Relaxed structures: P21/m In6S7(001) on P3121 GeO2(10-11)

2 cells of In6S7(001) on 2 of GeO2(10-11), with [010] along [2-1-1-3]; the film is strained by +3.2% and −4.7% in the plane and +0.8% along its normal. The learned potential PET-MAD placed the film on the substrate, for up to three pairs of terminations. DFT then relaxed up to 6 Å on each side of the interface, with the rest of the substrate held and the rest of the film rigid, and the same atoms of each slab alone.

The interface (36 Ge, 48 In, 72 O and 56 S atoms), relaxed in r2SCAN+rVV10:
212
Lattice="2.4638 7.081 0 -9.855 0 0 0 0 69.12" pbc="T T F"
O -8.331 1.927 7.264
O -3.404 1.927 7.264
O -5.373 4.033 7.973
O -0.445 4.033 7.973
Ge -4.323 2.662 8.414
Ge 0.605 2.662 8.414
O -7.535 5.785 8.559
O -2.608 5.785 8.559
Ge -5.93 5.257 9.011
Ge -1.002 5.257 9.011
O -5.106 6.808 9.109
O -0.179 6.808 9.109
O -5.464 1.62 9.419
O -0.537 1.62 9.419
Ge -3.435 7.062 9.362
Ge 1.492 7.062 9.362
O -8.453 3.348 9.9
O -3.525 3.348 9.9
O -5.96 4.797 10.72
O -1.032 4.797 10.72
O -3.124 6.716 11.316
O 1.804 6.716 11.316
Ge -8.699 2.746 11.493
Ge -3.771 2.746 11.493
O -7.851 1.218 11.792
O -2.924 1.218 11.792
Ge -7.048 5.279 11.955
Ge -2.12 5.279 11.955
O -5.352 2.464 12.179
O -0.425 2.464 12.179
Ge -6.237 1 12.381
Ge -1.309 1 12.381
O -8.129 4.053 12.525
O -3.201 4.053 12.525
O -6.095 5.784 13.312
O -1.168 5.784 13.312
O -6.095 0.464 14.023
O -1.168 0.464 14.023
O -8.129 2.195 14.81
O -3.201 2.195 14.81
Ge -6.291 5.299 14.985
Ge -1.364 5.299 14.985
O -5.486 3.769 15.274
O -0.559 3.769 15.274
Ge -7.128 0.869 15.37
Ge -2.2 0.869 15.37
O -7.95 5.05 15.466
O -3.022 5.05 15.466
Ge -3.827 3.521 15.755
Ge 1.1 3.521 15.755
O -5.665 6.625 15.93
O -0.737 6.625 15.93
O -6.095 1.275 16.717
O -1.168 1.275 16.717
O -8.559 3.035 17.428
O -3.632 3.035 17.428
O -5.665 4.766 18.215
O -0.737 4.766 18.215
Ge -6.291 0.789 18.39
Ge -1.364 0.789 18.39
O -3.022 6.341 18.679
O 1.905 6.341 18.679
Ge -4.664 3.441 18.775
Ge 0.264 3.441 18.775
O -7.95 0.541 18.871
O -3.022 0.541 18.871
Ge -6.291 6.092 19.161
Ge -1.364 6.092 19.161
O -5.665 2.115 19.335
O -0.737 2.115 19.335
O -3.632 3.846 20.122
O 1.296 3.846 20.122
O -6.095 5.607 20.834
O -1.168 5.607 20.834
O -0.733 0.261 21.624
Ge -3.817 3.338 21.794
Ge 1.13 3.332 21.798
O -5.583 0.267 21.901
O -7.875 1.813 22.001
O -3.011 1.813 22.091
O -0.555 3.104 22.188
Ge -7.124 6.022 22.171
Ge -2.13 5.954 22.24
O -5.456 3.116 22.333
Ge -1.348 1.593 22.567
Ge -6.291 1.627 22.72
O -8.082 4.671 22.714
O -3.175 4.65 22.733
O -0.947 6.141 23.512
O -6.102 6.45 23.523
O -1.177 1.131 24.24
O -6.291 1.39 24.468
O -8.738 2.771 24.504
O -3.231 2.876 25.083
Ge -6.322 5.918 25.175
Ge -1.284 5.919 25.21
Ge -7.692 1.692 25.483
O -5.46 4.447 25.519
O -2.996 5.734 25.471
Ge -2.154 1.577 25.62
O 1.864 5.578 25.561
Ge 1.095 4.024 25.775
O -3.187 0.225 26.041
Ge -3.783 4.258 25.988
O -0.573 4.506 26.008
O -8.263 0.189 26.155
O -7.784 2.916 26.804
O -1.363 1.926 27.087
S -4.897 0.648 28.218
S -3.695 4.129 28.203
In -2.574 1.723 28.779
In -1.671 5.461 29.204
S 0.697 6.392 29.289
S -0.808 3.124 29.957
In -6.123 1.198 30.299
In -8.599 2.209 31.116
In -5.095 4.69 31.125
In -7.624 5.811 31.14
S -4.175 2.42 31.29
S -3.002 6.017 31.354
S -0.108 0.728 32.688
S 1.105 4.196 32.726
In -1.775 3.526 32.78
In -3.158 0.122 32.921
S -6.565 1.373 33.999
S -5.333 4.914 33.999
In -8.577 0.115 34.831
In -7.345 3.656 34.831
S -3.147 2.032 35.083
S -1.916 5.572 35.083
In -5.168 0.818 36.079
S 0.409 2.56 36.065
In -3.936 4.359 36.079
S 1.641 6.101 36.065
In -1.754 1.376 37.148
In -0.522 4.917 37.148
S -6.106 3.183 37.161
S -4.874 6.723 37.161
S -3.776 0.167 38.146
S -2.544 3.707 38.146
In -8.202 2.072 38.392
In -6.97 5.612 38.392
S -0.36 0.818 39.227
S 0.872 4.358 39.227
In -3.681 2.138 40.431
In -2.449 5.678 40.431
S -6.742 1.481 40.463
S -5.51 5.022 40.463
In -8.179 0.001 41.924
In -6.947 3.541 41.924
S -1.436 3.317 42.091
S -0.204 6.857 42.091
In -0.657 1.063 43.015
In 0.575 4.604 43.015
S -5.046 2.729 43.559
S -3.814 6.27 43.559
In -4.051 0.311 44.287
In -2.82 3.852 44.287
S -8.322 2.048 45.022
S -7.09 5.588 45.022
S -1.948 1.524 45.172
S -0.716 5.064 45.172
In -6.222 3.261 45.91
In -4.99 6.802 45.91
S -5.226 0.84 46.638
S -3.994 4.38 46.638
In 0.234 2.51 47.171
In 1.465 6.05 47.171
S -8.845 0.258 48.102
S -7.613 3.798 48.102
In -3.327 0.03 48.273
In -2.095 3.57 48.273
S -3.536 2.092 49.734
S -2.304 5.633 49.734
In -6.6 1.443 49.762
In -5.368 4.983 49.762
S -0.065 2.751 50.971
S 1.167 6.291 50.971
In -2.077 1.493 51.802
In -0.845 5.033 51.802
S -6.502 3.409 52.054
S -5.27 6.95 52.054
S -4.178 0.397 53.037
S -2.946 3.937 53.037
In -8.523 2.196 53.05
In -7.291 5.736 53.05
S -0.838 1.02 54.133
In -5.108 2.754 54.12
S 0.394 4.56 54.133
In -3.876 6.294 54.12
S -7.131 1.544 55.118
S -5.899 5.085 55.118
In -1.702 3.449 55.363
In -0.47 6.99 55.363
S -3.714 2.195 56.199
S -2.482 5.736 56.199
In -8.495 0.004 57.236
In -7.263 3.545 57.236
S -0.372 2.901 57.57
S 0.86 6.441 57.57
S -6.078 1.139 58.744
S -4.846 4.679 58.744
In -1.682 1.376 59.105
In -0.45 4.917 59.105
In -4.174 2.451 59.803
In -2.942 5.991 59.803
S 0.12 0.549 60.685
S 1.351 4.09 60.685
In -7.464 1.68 60.866
In -6.232 5.221 60.866
S -5.48 2.937 61.917
S -4.248 6.477 61.917

The strained slab of P21/m In6S7(001) alone (48 In and 56 S atoms), relaxed in r2SCAN+rVV10:
104
Lattice="2.4638 7.081 0 -9.855 0 0 0 0 48" pbc="T T F"
S -4.821 0.632 7.162
S -3.589 4.172 7.162
In -2.851 1.898 8.218
In -1.619 5.438 8.218
S -0.586 3.033 8.436
S 0.646 6.574 8.435
In -6.128 1.113 9.277
In -4.896 4.654 9.277
In -8.628 2.19 9.993
In -7.396 5.731 9.993
S -4.235 2.427 10.35
S -3.003 5.968 10.35
S -0.055 0.656 11.554
S 1.177 4.197 11.554
In -3.023 0.03 11.819
In -1.791 3.571 11.819
S -6.564 1.361 12.902
S -5.332 4.902 12.902
In -8.576 0.103 13.733
In -7.345 3.644 13.733
S -3.147 2.02 13.985
S -1.915 5.561 13.985
In -5.167 0.807 14.981
S 0.41 2.548 14.968
In -3.935 4.347 14.981
S 1.642 6.089 14.968
In -1.753 1.364 16.051
S -6.105 3.171 16.064
In -0.521 4.905 16.051
S -4.873 6.712 16.064
S -3.775 0.155 17.049
S -2.543 3.695 17.049
In -8.201 2.06 17.294
In -6.969 5.601 17.294
S -0.359 0.806 18.13
S 0.873 4.347 18.13
In -3.681 2.126 19.334
In -2.449 5.666 19.334
S -6.741 1.47 19.365
S -5.509 5.01 19.365
In -6.946 3.53 20.827
In -5.714 7.07 20.827
S -1.435 3.305 20.994
S -0.204 6.845 20.994
In -0.656 1.052 21.918
In 0.576 4.592 21.918
S -5.045 2.718 22.462
S -3.813 6.258 22.462
In -4.051 0.299 23.19
In -2.819 3.84 23.19
S -8.321 2.036 23.925
S -7.089 5.576 23.925
S -1.947 1.512 24.075
S -0.715 5.052 24.075
In -6.221 3.25 24.813
In -4.989 6.79 24.813
S -5.225 0.828 25.541
S -3.994 4.369 25.541
In 0.234 2.498 26.073
In 1.466 6.038 26.073
S -8.844 0.246 27.005
S -7.613 3.786 27.005
In -3.326 0.018 27.176
In -2.094 3.559 27.176
S -3.535 2.08 28.637
S -2.303 5.621 28.637
In -6.599 1.431 28.665
In -5.367 4.972 28.665
S -0.064 2.739 29.874
S 1.168 6.279 29.874
In -2.076 1.481 30.705
In -0.844 5.021 30.705
S -6.501 3.397 30.957
S -5.27 6.938 30.957
S -4.177 0.385 31.939
S -2.945 3.926 31.939
In -8.522 2.184 31.953
In -7.29 5.724 31.953
S -0.837 1.008 33.036
In -5.107 2.742 33.022
S 0.395 4.548 33.036
In -3.876 6.282 33.022
S -7.13 1.532 34.021
S -5.898 5.073 34.021
In -1.701 3.438 34.266
In -0.469 6.978 34.266
S -3.713 2.183 35.101
S -2.482 5.724 35.101
In -7.263 3.533 36.139
In -6.031 7.074 36.139
S -0.371 2.889 36.472
S 0.861 6.43 36.472
S -6.077 1.127 37.646
S -4.845 4.667 37.646
In -1.681 1.364 38.007
In -0.449 4.905 38.007
In -4.173 2.439 38.706
In -2.941 5.979 38.706
S 0.12 0.537 39.588
S 1.352 4.078 39.588
In -7.463 1.669 39.768
In -6.231 5.209 39.768
S -5.479 2.925 40.82
S -4.247 6.466 40.82
